Relaxed point defects in GeAs (R-3)

Each is one defect in a periodic cell, named by the atoms that it adds and removes. Nearby atoms may have rearranged, and its site needn't be the most stable one. Unless it was free, the lattice is the bulk crystal's, which may come from another functional.

In in place of one Ge atom (As90Ge89In, atomic moments summing to 0.6 μB), relaxed in r2SCAN:
180
Lattice="0 0 11.2811 -22.8135 13.1714 1.2535 0 -26.3428 1.2535" pbc="T T T"
As -1.907 -10.938 0.68
As -7.344 2.381 0.833
Ge -1.55 -5.448 0.902
Ge -4.966 1.839 0.88
Ge -6.916 -4.109 1.034
As -2.514 -3.195 0.987
As -7.044 -1.618 0.977
As -9.138 -7.392 1.206
Ge -9.23 -4.904 1.157
As -8.518 -19.229 1.934
Ge -10.888 -18.668 1.89
Ge -21.611 0.097 1.872
As -21.206 5.617 2.084
Ge -21.925 7.946 2.135
As -1.514 -22.551 2.246
Ge -3.948 -22.275 2.156
As -17.881 7.852 2.244
Ge -0.093 -18.284 2.311
Ge -13.936 7.618 2.45
As -1.842 -14.709 2.508
As -11.005 4.221 2.506
Ge -0.372 -10.467 2.567
Ge -7.029 3.947 2.708
As -2.126 -6.92 2.773
As -4.03 0.591 2.767
As -5.721 -5.165 2.912
Ge -4.066 -3.376 2.873
Ge -5.486 -1.38 2.851
As -10.367 -3.795 3.045
As -12.259 -9.407 3.066
Ge -10.714 -7.55 3.08
Ge -12.077 -5.533 3.105
Ge -17.336 -11.807 3.42
Ge -18.755 -9.812 3.413
As -17.11 -8.011 3.355
As -18.793 -13.779 3.506
As -20.691 -6.263 3.502
Ge -15.792 -17.127 3.562
Ge -22.44 -2.707 3.7
Ge -8.881 -20.791 3.822
As -11.812 -17.395 3.762
As -20.971 1.531 3.76
As -4.934 -21.042 4.028
Ge -22.722 5.11 3.958
As -21.305 9.377 4.023
Ge -0.896 -21.122 4.135
Ge -18.874 9.087 4.111
As -1.61 -18.789 4.184
As -14.297 6.053 4.335
Ge -1.204 -13.272 4.395
As -1.904 -10.939 4.44
Ge -11.928 5.493 4.38
Ge -4.965 1.84 4.64
As -7.343 2.381 4.594
Ge -1.552 -5.449 4.665
As -2.516 -3.197 4.746
As -7.049 -1.624 4.739
Ge -6.92 -4.118 4.803
Ge -9.237 -4.922 4.929
In -13.522 -8.178 5.024
As -9.18 -7.421 4.99
As -13.66 -5.491 4.957
As -15.813 -11.558 5.316
As -20.313 -9.982 5.294
Ge -15.998 -9.065 5.289
As -15.482 -15.559 5.437
Ge -17.862 -15.028 5.395
Ge -21.271 -7.731 5.374
As -20.909 -2.237 5.589
Ge -21.609 0.095 5.633
As -8.521 -19.225 5.693
Ge -10.891 -18.667 5.65
As -21.207 5.617 5.846
Ge -3.947 -22.276 5.919
Ge -21.928 7.946 5.895
As -1.513 -22.549 6.011
As -17.883 7.857 6.003
Ge -0.091 -18.284 6.07
Ge -13.937 7.615 6.209
As -1.844 -14.707 6.269
Ge -0.37 -10.469 6.327
As -11.002 4.221 6.265
As -2.129 -6.924 6.533
As -4.034 0.589 6.527
Ge -7.028 3.949 6.466
Ge -4.065 -3.378 6.633
Ge -5.489 -1.384 6.611
As -5.716 -5.171 6.678
Ge -12.112 -5.553 6.831
As -10.387 -3.822 6.819
Ge -10.767 -7.589 6.864
As -12.335 -9.436 7.065
Ge -17.355 -11.809 7.21
Ge -18.791 -9.827 7.193
As -17.171 -8.01 7.159
Ge -15.791 -17.126 7.324
As -18.8 -13.787 7.273
As -20.687 -6.26 7.261
As -11.814 -17.396 7.524
Ge -22.442 -2.707 7.463
As -20.969 1.531 7.52
Ge -8.88 -20.789 7.58
Ge -22.723 5.109 7.72
As -4.934 -21.038 7.787
As -21.303 9.374 7.782
Ge -0.897 -21.117 7.899
As -1.612 -18.785 7.942
Ge -18.872 9.089 7.875
Ge -11.925 5.493 8.138
As -14.296 6.052 8.095
Ge -1.205 -13.268 8.156
As -1.907 -10.938 8.199
Ge -1.551 -5.447 8.419
Ge -4.965 1.842 8.399
As -7.343 2.383 8.354
As -2.509 -3.193 8.501
As -7.047 -1.625 8.503
Ge -6.92 -4.121 8.564
As -9.185 -7.413 8.737
As -13.656 -5.748 8.738
Ge -9.243 -4.922 8.697
Ge -13.552 -8.256 8.823
Ge -15.889 -9.064 8.991
As -15.767 -11.562 9.059
As -20.326 -9.988 9.085
Ge -21.273 -7.73 9.131
As -15.479 -15.557 9.197
Ge -17.859 -15.025 9.159
Ge -10.888 -18.667 9.41
As -20.91 -2.235 9.351
Ge -21.61 0.097 9.394
As -8.519 -19.229 9.455
As -21.208 5.616 9.608
Ge -3.949 -22.272 9.679
Ge -21.926 7.947 9.656
As -1.517 -22.552 9.769
Ge -0.098 -18.281 9.832
As -17.882 7.859 9.767
As -1.846 -14.703 10.029
As -11.005 4.222 10.027
Ge -13.934 7.617 9.967
Ge -0.375 -10.466 10.087
Ge -7.028 3.949 10.229
As -2.13 -6.917 10.291
As -4.03 0.595 10.286
As -5.707 -5.163 10.436
Ge -4.058 -3.371 10.389
Ge -5.482 -1.379 10.37
Ge -10.731 -7.578 10.635
Ge -12.094 -5.582 10.618
As -10.415 -3.81 10.573
As -12.418 -9.347 10.705
Ge -18.738 -9.797 10.928
As -17.07 -8.012 10.89
As -18.786 -13.762 11.028
Ge -17.32 -11.796 10.955
As -20.696 -6.256 11.016
Ge -15.789 -17.124 11.084
Ge -22.445 -2.704 11.223
Ge -8.882 -20.793 11.342
As -11.811 -17.395 11.284
As -20.972 1.535 11.281
As -4.935 -21.037 11.548
Ge -22.725 5.111 11.481
As -21.3 9.376 11.543
Ge -18.868 9.093 11.638
Ge -0.894 -21.12 11.655
As -1.612 -18.789 11.707
Ge -1.204 -13.27 11.917
Ge -11.928 5.495 11.9
As -14.297 6.056 11.856
As -13.647 -5.745 12.515
Ge -13.53 -8.255 12.601
As -15.755 -11.562 12.826
As -20.293 -9.97 12.809
Ge -15.865 -9.062 12.769
Ge -17.854 -15.019 12.911
Ge -21.27 -7.726 12.888
As -15.476 -15.558 12.959
As -20.908 -2.235 13.108

In in place of one Ge atom (As90Ge89In, charge -1), relaxed in r2SCAN:
180
Lattice="0 0 11.2811 -22.8135 13.1714 1.2535 0 -26.3428 1.2535" pbc="T T T"
As -1.909 -10.927 0.681
As -7.339 2.383 0.834
Ge -1.543 -5.447 0.905
Ge -4.959 1.847 0.881
As -2.52 -3.199 0.993
As -7.05 -1.617 0.985
Ge -6.933 -4.109 1.052
Ge -9.248 -4.907 1.191
As -9.162 -7.408 1.252
As -8.521 -19.229 1.934
Ge -10.892 -18.67 1.889
Ge -21.619 0.098 1.87
As -21.207 5.615 2.085
Ge -21.92 7.947 2.135
As -1.508 -22.533 2.244
Ge -3.94 -22.267 2.155
As -17.878 7.822 2.24
Ge -0.115 -18.275 2.308
Ge -13.946 7.614 2.446
As -1.855 -14.693 2.51
As -11 4.219 2.504
Ge -0.374 -10.46 2.568
Ge -7.025 3.949 2.709
As -2.126 -6.919 2.775
As -4.032 0.591 2.768
As -5.731 -5.162 2.926
Ge -4.071 -3.376 2.879
Ge -5.489 -1.379 2.857
Ge -10.726 -7.57 3.14
Ge -12.088 -5.574 3.124
As -10.409 -3.807 3.08
As -12.402 -9.327 3.184
As -17.076 -8 3.333
In -17.207 -11.955 3.405
Ge -18.72 -9.824 3.384
As -18.911 -13.943 3.508
As -20.709 -6.219 3.494
Ge -15.804 -17.136 3.559
Ge -22.459 -2.703 3.699
Ge -8.879 -20.792 3.822
As -11.818 -17.4 3.761
As -20.977 1.53 3.759
As -4.934 -21.039 4.026
Ge -22.721 5.114 3.959
As -21.29 9.366 4.024
Ge -0.883 -21.1 4.132
Ge -18.861 9.039 4.132
As -1.631 -18.775 4.183
As -14.295 6.045 4.332
Ge -1.211 -13.26 4.395
As -1.909 -10.928 4.441
Ge -11.927 5.49 4.376
Ge -4.958 1.848 4.641
As -7.339 2.382 4.595
Ge -1.55 -5.447 4.665
As -2.519 -3.197 4.75
As -7.05 -1.617 4.747
Ge -6.932 -4.11 4.814
As -9.163 -7.41 5.015
As -13.651 -5.728 5.01
Ge -9.248 -4.91 4.953
Ge -13.584 -8.237 5.073
Ge -15.886 -9.068 5.216
As -20.297 -9.931 5.258
As -15.505 -15.575 5.435
Ge -17.896 -15.07 5.393
As -15.593 -11.518 5.426
Ge -21.258 -7.701 5.367
Ge -10.894 -18.669 5.649
As -20.924 -2.236 5.588
Ge -21.617 0.096 5.634
As -8.522 -19.225 5.692
Ge -3.937 -22.268 5.916
As -21.211 5.616 5.85
Ge -21.927 7.948 5.895
As -1.505 -22.541 6
As -17.88 7.816 6.028
Ge -0.109 -18.276 6.067
Ge -13.943 7.612 6.205
As -1.855 -14.692 6.269
Ge -0.375 -10.459 6.327
As -10.998 4.222 6.263
As -2.134 -6.921 6.533
As -4.031 0.592 6.528
Ge -7.024 3.95 6.466
Ge -4.068 -3.376 6.637
Ge -5.486 -1.38 6.616
As -5.725 -5.164 6.685
As -10.414 -3.814 6.842
As -12.397 -9.346 6.937
Ge -10.727 -7.578 6.901
Ge -12.09 -5.585 6.883
Ge -17.292 -11.781 7.146
Ge -18.736 -9.793 7.123
As -17.08 -7.999 7.1
Ge -15.802 -17.139 7.326
As -18.768 -13.754 7.252
As -20.701 -6.224 7.256
As -11.817 -17.399 7.523
Ge -22.459 -2.702 7.464
As -20.977 1.534 7.52
Ge -8.877 -20.79 7.578
Ge -22.728 5.116 7.722
As -4.931 -21.04 7.788
As -21.297 9.373 7.781
Ge -0.872 -21.119 7.891
As -1.623 -18.795 7.937
Ge -18.856 9.1 7.871
Ge -11.924 5.491 8.137
As -14.292 6.048 8.094
Ge -1.214 -13.258 8.156
As -1.909 -10.927 8.201
Ge -1.547 -5.447 8.419
Ge -4.958 1.848 8.4
As -7.338 2.384 8.354
As -2.52 -3.199 8.511
As -7.048 -1.619 8.507
Ge -6.929 -4.112 8.571
Ge -9.244 -4.915 8.71
Ge -13.578 -8.267 8.831
As -9.16 -7.416 8.773
As -13.652 -5.754 8.77
As -15.794 -11.56 9.038
As -20.269 -9.968 9.032
Ge -15.897 -9.07 8.973
Ge -17.847 -15.002 9.143
Ge -21.244 -7.722 9.12
As -15.471 -15.574 9.195
As -20.922 -2.231 9.349
Ge -10.889 -18.669 9.408
Ge -21.62 0.101 9.394
As -8.519 -19.23 9.454
As -21.21 5.618 9.606
Ge -3.936 -22.267 9.68
As -17.879 7.818 9.736
Ge -21.923 7.952 9.656
As -1.505 -22.541 9.769
Ge -0.114 -18.277 9.823
As -1.854 -14.691 10.03
As -11.001 4.221 10.026
Ge -13.941 7.615 9.968
Ge -0.377 -10.457 10.089
Ge -7.025 3.95 10.228
As -2.128 -6.914 10.293
As -4.031 0.594 10.289
As -5.727 -5.161 10.447
Ge -4.068 -3.375 10.4
Ge -5.486 -1.379 10.377
Ge -12.09 -5.581 10.643
As -10.412 -3.814 10.594
As -12.396 -9.342 10.711
Ge -10.727 -7.575 10.659
Ge -17.292 -11.778 10.948
Ge -18.735 -9.789 10.926
As -17.079 -7.995 10.857
As -18.763 -13.756 11.024
As -20.706 -6.224 11.004
Ge -15.803 -17.138 11.078
Ge -22.459 -2.703 11.22
Ge -8.879 -20.793 11.341
As -11.814 -17.399 11.282
As -20.978 1.536 11.281
As -4.935 -21.035 11.547
Ge -22.723 5.118 11.481
As -21.288 9.368 11.542
Ge -18.858 9.044 11.612
Ge -0.883 -21.101 11.653
As -1.63 -18.776 11.7
Ge -1.214 -13.26 11.918
Ge -11.928 5.491 11.899
As -14.295 6.047 11.853
As -13.648 -5.725 12.532
Ge -13.581 -8.234 12.589
As -15.592 -11.522 12.652
Ge -15.879 -9.067 12.723
As -20.299 -9.928 12.804
Ge -17.893 -15.064 12.908
Ge -21.259 -7.697 12.878
As -15.502 -15.573 12.954
As -20.922 -2.235 13.108

In in place of one Ge atom (As90Ge89In, charge +1), relaxed in r2SCAN:
180
Lattice="0 0 11.2811 -22.8135 13.1714 1.2535 0 -26.3428 1.2535" pbc="T T T"
As -1.908 -10.937 0.681
As -7.325 2.384 0.832
Ge -1.562 -5.441 0.903
Ge -4.951 1.827 0.881
Ge -6.935 -4.121 1.048
As -2.539 -3.197 0.986
As -7.07 -1.624 0.983
As -9.177 -7.43 1.247
Ge -9.256 -4.926 1.186
As -8.513 -19.226 1.935
Ge -10.882 -18.662 1.89
Ge -21.611 0.096 1.874
As -21.206 5.625 2.084
Ge -21.931 7.954 2.136
As -1.481 -22.577 2.246
Ge -3.919 -22.284 2.152
As -17.888 7.88 2.244
Ge -0.085 -18.288 2.309
Ge -13.928 7.627 2.448
As -1.848 -14.71 2.508
As -11.004 4.226 2.506
Ge -0.369 -10.471 2.566
Ge -7.015 3.952 2.707
As -2.124 -6.915 2.773
As -4.027 0.574 2.769
As -5.734 -5.178 2.922
Ge -4.086 -3.381 2.875
Ge -5.508 -1.38 2.853
Ge -10.741 -7.574 3.135
Ge -12.095 -5.57 3.122
As -10.406 -3.813 3.074
As -12.433 -9.329 3.175
As -17.087 -7.979 3.333
In -17.169 -11.983 3.431
Ge -18.762 -9.73 3.371
As -18.958 -13.901 3.525
As -20.675 -6.254 3.492
Ge -15.788 -17.114 3.57
Ge -22.444 -2.705 3.702
Ge -8.877 -20.789 3.822
As -11.807 -17.385 3.762
As -20.967 1.529 3.761
As -4.906 -21.052 4.025
Ge -22.72 5.109 3.958
As -21.316 9.377 4.032
Ge -0.872 -21.141 4.133
Ge -18.893 9.061 4.133
As -1.597 -18.814 4.184
As -14.297 6.066 4.336
Ge -1.206 -13.271 4.393
As -1.905 -10.938 4.439
Ge -11.926 5.5 4.38
Ge -4.953 1.831 4.642
As -7.328 2.382 4.592
Ge -1.565 -5.446 4.667
As -2.536 -3.198 4.748
As -7.07 -1.627 4.742
Ge -6.932 -4.123 4.808
Ge -9.253 -4.928 4.947
As -9.175 -7.433 5.01
As -13.666 -5.719 5.003
Ge -13.582 -8.221 5.062
Ge -15.889 -9.064 5.229
As -20.288 -9.985 5.264
As -15.51 -15.536 5.438
Ge -17.9 -15.03 5.4
As -15.592 -11.517 5.447
Ge -21.228 -7.72 5.376
Ge -10.886 -18.661 5.649
As -20.911 -2.24 5.591
Ge -21.61 0.093 5.634
As -8.515 -19.224 5.694
As -21.209 5.621 5.848
Ge -3.923 -22.283 5.92
Ge -21.937 7.947 5.904
As -1.487 -22.571 6.008
As -17.878 7.861 6.024
Ge -0.086 -18.285 6.071
Ge -13.927 7.632 6.208
As -1.851 -14.704 6.269
Ge -0.37 -10.474 6.327
As -11.004 4.226 6.267
As -2.131 -6.922 6.536
As -4.029 0.572 6.527
Ge -7.018 3.952 6.465
Ge -4.087 -3.382 6.633
Ge -5.507 -1.383 6.612
As -5.733 -5.181 6.683
As -10.413 -3.821 6.831
As -12.431 -9.345 6.939
Ge -10.743 -7.582 6.893
Ge -12.1 -5.583 6.88
Ge -18.731 -9.814 7.141
As -17.111 -7.991 7.085
Ge -17.282 -11.805 7.177
Ge -15.788 -17.11 7.329
As -18.791 -13.744 7.274
As -20.67 -6.239 7.261
As -11.804 -17.384 7.522
Ge -22.45 -2.703 7.462
As -20.967 1.53 7.521
Ge -8.878 -20.788 7.58
Ge -22.725 5.106 7.72
As -4.913 -21.046 7.788
As -21.314 9.39 7.782
Ge -0.865 -21.135 7.891
As -1.6 -18.81 7.944
Ge -18.881 9.107 7.875
Ge -11.926 5.504 8.139
As -14.298 6.073 8.096
Ge -1.207 -13.269 8.158
As -1.906 -10.937 8.202
Ge -1.562 -5.443 8.421
Ge -4.953 1.832 8.399
As -7.327 2.385 8.353
As -2.539 -3.197 8.508
As -7.068 -1.629 8.503
Ge -6.933 -4.125 8.567
Ge -9.256 -4.933 8.706
Ge -13.587 -8.233 8.824
As -9.177 -7.437 8.768
As -13.667 -5.729 8.764
As -15.766 -11.549 9.046
As -20.283 -9.991 9.027
Ge -15.906 -9.052 8.963
Ge -21.237 -7.731 9.118
As -15.48 -15.536 9.201
Ge -17.859 -15.003 9.155
As -20.913 -2.24 9.348
Ge -10.883 -18.659 9.41
Ge -21.611 0.095 9.395
As -8.514 -19.226 9.455
As -21.209 5.625 9.604
Ge -3.923 -22.282 9.676
Ge -21.934 7.954 9.651
As -1.488 -22.572 9.762
Ge -0.083 -18.286 9.826
As -17.878 7.877 9.756
As -1.849 -14.706 10.031
As -11.004 4.227 10.025
Ge -13.926 7.635 9.971
Ge -0.371 -10.47 10.09
Ge -7.015 3.954 10.227
As -2.126 -6.914 10.293
As -4.028 0.576 10.285
As -5.736 -5.179 10.445
Ge -4.088 -3.382 10.393
Ge -5.508 -1.38 10.374
Ge -12.099 -5.574 10.636
As -10.411 -3.817 10.589
As -12.434 -9.335 10.707
Ge -10.744 -7.576 10.654
As -17.113 -7.975 10.833
Ge -17.286 -11.791 10.933
Ge -18.732 -9.799 10.9
As -18.784 -13.736 11.027
As -20.67 -6.247 11.003
Ge -15.784 -17.104 11.089
Ge -22.446 -2.702 11.224
Ge -8.877 -20.789 11.342
As -11.8 -17.383 11.285
As -20.969 1.531 11.281
As -4.909 -21.045 11.546
Ge -22.722 5.11 11.48
As -21.318 9.385 11.539
Ge -18.893 9.078 11.625
Ge -0.875 -21.142 11.652
As -1.594 -18.814 11.702
Ge -1.206 -13.271 11.918
Ge -11.925 5.501 11.899
As -14.296 6.067 11.854
As -13.657 -5.703 12.528
Ge -13.584 -8.202 12.584
As -15.626 -11.484 12.662
Ge -15.894 -9.023 12.7
As -20.293 -9.994 12.778
Ge -17.888 -15.008 12.923
Ge -21.231 -7.724 12.871
As -15.502 -15.536 12.973
As -20.908 -2.238 13.109
